Relaxed structures: Pm-3m Ca3SnO(100) on I4/mmm Ca4Sb2O(001)

2 cells of Ca3SnO(100) on 2 of Ca4Sb2O(001), with [001] along [010]; the film is strained by −2.7% and −2.7% in the plane and +2.0% along its normal. The learned potential PET-MAD placed the film on the substrate, for up to three pairs of terminations. DFT then relaxed up to 6 Å on each side of the interface, with the rest of the substrate held and the rest of the film rigid, and the same atoms of each slab alone.

The interface (54 Ca, 16 O, 12 Sb and 10 Sn atoms), relaxed in r2SCAN+rVV10:
92
Lattice="4.679 0 0 0 9.358 0 0 0 61.44" pbc="T T F"
Ca 0 0 6.661
Ca 0 4.679 6.661
Sb 2.336 2.341 6.897
Sb 2.336 7.02 6.897
O 0 4.677 9.13
O 0 9.356 9.13
Ca 0.001 2.338 9.187
Ca 2.338 4.676 9.186
Ca 0.001 7.017 9.187
Ca 2.338 9.355 9.186
Sb 2.339 2.339 11.454
Sb 2.339 7.019 11.454
Ca 0 0 11.876
Ca 0 4.679 11.876
Ca 2.339 2.339 14.63
Ca 2.339 7.019 14.63
Sb 0 0 15.052
Sb 0 4.679 15.052
Ca 2.339 0 17.316
Ca 0 2.339 17.316
O 2.339 2.339 17.316
Ca 2.339 4.679 17.316
Ca 0 7.019 17.316
O 2.339 7.019 17.316
Sb 0 0 19.58
Sb 0 4.679 19.58
Ca 2.339 2.339 20.002
Ca 2.339 7.019 20.002
Ca 0 0 22.756
Ca 0 4.679 22.756
Sb 2.339 2.339 23.178
Sb 2.339 7.019 23.178
O 0.001 0.008 25.401
Ca 2.34 0.021 25.431
Ca 0.001 7.036 25.389
Ca 0.001 2.332 25.512
Ca 2.34 4.666 25.458
O 0.001 4.683 25.56
Sb 2.341 7.019 27.655
Sb 2.341 2.347 27.85
Ca 0.001 4.827 28.008
Ca 0.002 9.22 28.06
O 0.003 9.274 30.262
Ca 2.343 8.657 30.533
Ca 0.005 2.084 30.582
Sn 2.344 2.207 32.753
Ca 0.004 4.76 32.843
Ca 0.003 9.045 32.839
Sn 2.343 6.872 33.041
Ca 0.004 2.214 35.2
O 0.003 4.543 35.28
Ca 2.343 4.542 35.297
O 0.003 9.244 35.296
Ca 2.343 9.246 35.298
Ca 0.003 6.895 35.371
Sn 2.343 2.214 37.722
Ca 0.003 4.554 37.722
Sn 2.343 6.893 37.722
Ca 0.003 9.233 37.722
Ca 0.003 2.214 40.174
O 0.003 4.554 40.174
Ca 2.343 4.554 40.174
Ca 0.003 6.893 40.174
O 0.003 9.233 40.174
Ca 2.343 9.233 40.174
Sn 2.343 2.214 42.626
Ca 0.003 4.554 42.626
Sn 2.343 6.893 42.626
Ca 0.003 9.233 42.626
Ca 0.003 2.214 45.078
O 0.003 4.554 45.078
Ca 2.343 4.554 45.078
Ca 0.003 6.893 45.078
O 0.003 9.233 45.078
Ca 2.343 9.233 45.078
Sn 2.343 2.214 47.53
Ca 0.003 4.554 47.53
Sn 2.343 6.893 47.53
Ca 0.003 9.233 47.53
Ca 0.002 2.215 49.886
O 0.001 4.574 49.929
Ca 2.34 4.568 49.963
O 0.001 9.21 49.994
Ca 2.34 9.22 49.989
Ca 0.002 6.892 50.069
Sn 2.338 2.191 52.225
Ca 4.678 4.342 52.425
Ca 0 0.084 52.465
Sn 2.338 6.9 52.576
Ca 2.332 4.01 54.749
Ca 4.677 6.691 54.739
O 4.674 4.578 54.755

The strained slab of Pm-3m Ca3SnO(100) alone (30 Ca, 10 O and 10 Sn atoms), relaxed in r2SCAN+rVV10:
50
Lattice="4.679 0 0 0 9.358 0 0 0 38.4" pbc="T T F"
Ca 2.351 8.729 7.134
O 0.012 9.283 7.094
Ca 0.012 2.034 7.176
Sn 2.352 2.261 9.29
Ca 0.013 4.804 9.381
Ca 0.013 9.04 9.416
Sn 2.353 6.897 9.637
Ca 0.014 2.247 11.767
O 0.014 4.566 11.856
Ca 2.353 4.583 11.853
Ca 0.014 6.92 11.945
O 0.014 9.282 11.894
Ca 2.353 9.265 11.874
Sn 2.355 2.245 14.296
Ca 0.015 4.584 14.296
Sn 2.355 6.924 14.296
Ca 0.015 9.263 14.296
Ca 0.015 2.245 16.748
O 0.015 4.584 16.748
Ca 2.355 4.584 16.748
Ca 0.015 6.924 16.748
O 0.015 9.263 16.748
Ca 2.355 9.263 16.748
Sn 2.355 2.245 19.2
Ca 0.015 4.584 19.2
Sn 2.355 6.924 19.2
Ca 0.015 9.263 19.2
Ca 0.015 2.245 21.652
O 0.015 4.584 21.652
Ca 2.355 4.584 21.652
Ca 0.015 6.924 21.652
O 0.015 9.263 21.652
Ca 2.355 9.263 21.652
Sn 2.355 2.245 24.104
Ca 0.015 4.584 24.104
Sn 2.355 6.924 24.104
Ca 0.015 9.263 24.104
Ca 0.014 2.245 26.46
O 0.012 4.605 26.503
Ca 2.353 4.599 26.538
Ca 0.014 6.922 26.644
O 0.012 9.241 26.568
Ca 2.353 9.251 26.563
Sn 2.35 2.221 28.799
Ca 0.012 0.114 29.039
Ca 0.011 4.373 29
Sn 2.35 6.93 29.151
Ca 2.344 4.041 31.323
O 0.007 4.609 31.33
Ca 0.01 6.722 31.313
